Relaxed structures from a DFT study of one Ar atom on free-standing monolayer 1H-MoS2 with one Mo vacancy

They can include metastable forms, forms that only their symmetry keeps from distorting, and reference structures, such as a clean host or a free molecule. Many lattices were held, and may come from another functional. Learned potentials proposed many of the starting structures, and made any amorphous part.

A sheet (26 Mo and 54 S atoms), relaxed in r2SCAN+rVV10:
80
Lattice="14.2902 8.2505 0 -14.2902 8.2505 0 0 0 17" pbc="T T F"
S 0 1.915 6.927
S -7.92 4.573 6.935
S -4.751 4.572 6.939
S -1.59 4.615 6.947
S 1.59 4.615 6.947
S 4.751 4.572 6.939
S 7.92 4.573 6.935
S -12.632 7.294 6.927
S -9.498 7.321 6.947
S -6.341 7.323 6.939
S -3.171 7.347 6.939
S 3.171 7.347 6.939
S 6.341 7.323 6.939
S 9.498 7.321 6.947
S 12.633 7.294 6.928
S 0 7.355 6.935
S -7.955 10.079 6.939
S -4.778 10.08 6.939
S -1.584 10.1 6.939
S 1.584 10.1 6.939
S 4.778 10.081 6.939
S 7.955 10.079 6.939
S -3.202 12.816 6.947
S 3.202 12.816 6.947
S -3.137 1.811 6.95
S 3.137 1.811 6.95
S 0 12.879 6.95
Mo -4.74 2.737 8.5
Mo 4.74 2.737 8.5
Mo -1.542 2.768 8.5
Mo 1.543 2.768 8.5
Mo -9.499 5.485 8.5
Mo -6.34 5.488 8.5
Mo -3.181 5.517 8.5
Mo 0 5.532 8.5
Mo 3.181 5.517 8.5
Mo 6.34 5.487 8.5
Mo 9.499 5.484 8.5
Mo -11.121 8.203 8.5
Mo -7.921 8.247 8.5
Mo 7.921 8.248 8.5
Mo 11.122 8.203 8.5
Mo -4.763 8.25 8.5
Mo -1.582 8.266 8.5
Mo 1.582 8.266 8.5
Mo 4.763 8.25 8.5
Mo -6.368 10.997 8.5
Mo -3.187 10.987 8.5
Mo 0 11.027 8.5
Mo 3.187 10.987 8.5
Mo 6.368 10.997 8.5
Mo -1.626 13.781 8.5
Mo 1.626 13.781 8.5
S -3.137 1.812 10.05
S 3.137 1.811 10.05
S 0 12.879 10.05
S 0 1.914 10.072
S -7.92 4.573 10.065
S -4.751 4.572 10.061
S -1.59 4.615 10.053
S 1.59 4.614 10.053
S 4.751 4.572 10.061
S 7.92 4.573 10.065
S -12.632 7.294 10.073
S -9.498 7.321 10.053
S -6.341 7.323 10.061
S -3.171 7.347 10.061
S 3.171 7.347 10.061
S 6.341 7.323 10.061
S 9.498 7.321 10.053
S 12.632 7.294 10.073
S 0 7.355 10.065
S -7.955 10.079 10.061
S -4.778 10.08 10.061
S -1.584 10.1 10.061
S 1.584 10.1 10.061
S 4.778 10.081 10.061
S 7.955 10.079 10.061
S -3.202 12.816 10.053
S 3.202 12.816 10.053

A sheet (1 Ar, 26 Mo and 54 S atoms), relaxed in r2SCAN+rVV10:
81
Lattice="14.2902 8.2505 0 -14.2902 8.2505 0 0 0 17" pbc="T T F"
S -3.138 1.812 5.316
S 3.137 1.812 5.316
S -0.001 1.917 5.292
S -7.92 4.573 5.302
S -4.752 4.573 5.306
S -1.592 4.619 5.313
S 1.591 4.618 5.313
S 4.751 4.573 5.306
S 7.919 4.573 5.302
S -12.632 7.293 5.294
S -9.496 7.32 5.314
S -6.341 7.324 5.307
S -3.172 7.349 5.307
S 3.172 7.349 5.306
S 6.34 7.324 5.307
S 9.495 7.32 5.313
S 12.631 7.293 5.293
S 0 7.358 5.302
S -7.955 10.08 5.306
S -4.778 10.08 5.307
S -1.585 10.101 5.306
S 1.584 10.101 5.306
S 4.777 10.08 5.307
S 7.954 10.08 5.306
S -3.204 12.815 5.313
S 3.203 12.815 5.314
S 0 12.879 5.317
Mo -4.741 2.737 6.866
Mo 4.74 2.737 6.867
Mo -1.544 2.771 6.864
Mo 1.543 2.771 6.865
Mo -9.499 5.484 6.867
Mo -6.34 5.488 6.867
Mo -3.182 5.519 6.867
Mo 0 5.534 6.866
Mo 3.182 5.519 6.867
Mo 6.339 5.488 6.867
Mo 9.498 5.484 6.867
Mo -11.12 8.202 6.866
Mo -7.921 8.248 6.867
Mo 7.92 8.248 6.867
Mo 11.119 8.202 6.865
Mo -4.764 8.251 6.867
Mo -1.583 8.268 6.867
Mo 1.583 8.268 6.867
Mo 4.763 8.251 6.867
Mo -6.369 10.997 6.867
Mo -3.188 10.987 6.867
Mo 0 11.028 6.867
Mo 3.187 10.987 6.867
Mo 6.368 10.997 6.867
Mo -1.628 13.78 6.865
Mo 1.627 13.78 6.866
S -3.136 1.811 8.415
S 3.136 1.811 8.415
S 0 1.917 8.436
S -7.92 4.573 8.432
S -4.751 4.572 8.428
S -1.591 4.617 8.419
S 1.59 4.617 8.419
S 4.75 4.573 8.428
S 7.919 4.573 8.432
S -12.631 7.293 8.438
S -9.497 7.321 8.42
S -6.341 7.324 8.428
S -3.172 7.348 8.428
S 3.171 7.348 8.428
S 6.341 7.324 8.428
S 9.497 7.321 8.419
S 12.631 7.293 8.437
S 0 7.357 8.432
S -7.956 10.08 8.428
S -4.778 10.081 8.428
S -1.584 10.101 8.428
S 1.584 10.101 8.428
S 4.778 10.081 8.428
S 7.955 10.08 8.428
S -3.203 12.816 8.42
S 3.202 12.816 8.42
S 0 12.88 8.416
Ar -0.038 0.064 11.708

A sheet (1 Ar, 26 Mo and 54 S atoms), relaxed in r2SCAN+rVV10:
81
Lattice="14.2902 8.2505 0 -14.2902 8.2505 0 0 0 17" pbc="T T F"
S -3.136 1.814 5.308
S 3.137 1.814 5.308
S 0 1.916 5.287
S -7.919 4.574 5.292
S -4.751 4.574 5.295
S -1.59 4.619 5.304
S 1.591 4.619 5.304
S 4.75 4.574 5.296
S 7.919 4.574 5.291
S -12.631 7.295 5.285
S -9.496 7.322 5.303
S -6.34 7.325 5.296
S 6.34 7.325 5.295
S 9.496 7.322 5.303
S 12.631 7.294 5.284
S -3.171 7.35 5.296
S 0 7.359 5.292
S 3.171 7.35 5.296
S -7.956 10.081 5.295
S -4.778 10.082 5.295
S -1.584 10.102 5.296
S 1.584 10.103 5.296
S 4.778 10.082 5.296
S 7.955 10.081 5.295
S -3.203 12.817 5.303
S 3.202 12.817 5.304
S 0 12.881 5.308
Mo -4.74 2.739 6.857
Mo 4.74 2.739 6.857
Mo -1.542 2.772 6.858
Mo 1.543 2.772 6.858
Mo -9.498 5.486 6.856
Mo -6.339 5.49 6.857
Mo -3.182 5.52 6.857
Mo 0 5.536 6.857
Mo 3.182 5.52 6.857
Mo 6.339 5.49 6.856
Mo 9.498 5.486 6.856
Mo -11.119 8.204 6.856
Mo -7.92 8.249 6.856
Mo 7.92 8.249 6.856
Mo 11.119 8.204 6.856
Mo -4.763 8.252 6.856
Mo -1.583 8.269 6.857
Mo 1.583 8.269 6.857
Mo 4.763 8.253 6.856
Mo -6.368 10.999 6.856
Mo -3.188 10.988 6.856
Mo 0 11.029 6.857
Mo 3.188 10.988 6.857
Mo 6.368 10.999 6.857
Mo -1.627 13.781 6.857
Mo 1.628 13.782 6.857
S -3.137 1.813 8.406
S 3.138 1.813 8.407
S 0.001 1.92 8.433
S -7.919 4.574 8.421
S -4.751 4.574 8.418
S -1.591 4.62 8.41
S 1.591 4.62 8.41
S 4.751 4.575 8.418
S 7.919 4.574 8.421
S -12.629 7.295 8.428
S -9.496 7.322 8.409
S -6.34 7.325 8.417
S 6.341 7.325 8.417
S 9.496 7.322 8.409
S 12.629 7.294 8.427
S -3.172 7.35 8.417
S 0 7.359 8.422
S 3.172 7.351 8.417
S -7.955 10.081 8.417
S -4.778 10.082 8.417
S -1.585 10.102 8.418
S 1.585 10.102 8.418
S 4.778 10.082 8.417
S 7.955 10.081 8.417
S -3.203 12.816 8.409
S 3.203 12.817 8.409
S 0 12.881 8.407
Ar 0 16.343 11.716

A sheet (1 Ar, 26 Mo and 54 S atoms), relaxed in r2SCAN+rVV10:
81
Lattice="14.2902 8.2505 0 -14.2902 8.2505 0 0 0 17" pbc="T T F"
S -3.139 1.811 5.33
S 3.139 1.814 5.326
S -0.004 1.896 5.309
S -7.92 4.573 5.309
S -4.752 4.571 5.314
S -1.592 4.61 5.322
S 1.586 4.61 5.322
S 4.75 4.572 5.316
S 7.918 4.572 5.313
S -12.654 7.304 5.314
S -9.499 7.321 5.32
S -6.342 7.323 5.317
S -3.174 7.346 5.316
S 3.169 7.347 5.313
S 6.339 7.323 5.313
S 9.496 7.32 5.321
S 12.63 7.297 5.298
S -0.003 7.355 5.311
S -7.954 10.077 5.317
S -4.78 10.08 5.317
S -1.587 10.099 5.316
S 1.582 10.1 5.313
S 4.776 10.081 5.312
S 7.954 10.079 5.312
S -3.203 12.818 5.325
S 3.199 12.818 5.318
S -0.004 12.879 5.328
Mo 4.74 2.736 6.876
Mo -1.546 2.765 6.88
Mo 1.545 2.765 6.876
Mo -9.5 5.484 6.872
Mo -6.341 5.486 6.875
Mo -3.182 5.515 6.876
Mo -0.003 5.53 6.875
Mo 3.178 5.516 6.874
Mo 6.338 5.489 6.876
Mo 9.496 5.486 6.876
Mo -11.119 8.204 6.872
Mo -7.923 8.246 6.876
Mo -4.764 8.249 6.878
Mo 7.92 8.247 6.873
Mo 11.117 8.206 6.877
Mo -1.585 8.266 6.876
Mo 1.581 8.267 6.874
Mo 4.761 8.251 6.873
Mo -6.369 10.996 6.878
Mo -3.19 10.987 6.877
Mo -0.001 11.026 6.876
Mo 3.185 10.988 6.872
Mo 6.367 10.998 6.872
Mo 9.548 10.986 6.876
Mo -1.627 13.782 6.878
Mo 1.624 13.78 6.875
S -3.139 1.812 8.428
S -4.753 4.571 8.437
S -1.591 4.613 8.431
S 1.588 4.615 8.428
S 4.748 4.573 8.435
S 7.917 4.574 8.442
S -12.632 7.293 8.444
S -9.498 7.318 8.427
S -6.342 7.322 8.438
S -3.173 7.346 8.438
S 3.17 7.348 8.435
S 6.339 7.326 8.435
S 9.496 7.322 8.428
S 12.633 7.298 8.441
S -0.002 7.355 8.439
S -11.153 10.06 8.426
S -7.956 10.078 8.438
S -4.778 10.081 8.439
S -1.586 10.1 8.437
S 1.585 10.1 8.435
S 4.776 10.081 8.433
S 7.952 10.078 8.434
S -3.205 12.819 8.429
S 3.201 12.817 8.426
S 6.368 12.822 8.438
S -0.001 12.878 8.427
S -0.002 1.922 8.456
Ar -14.141 8.271 11.702
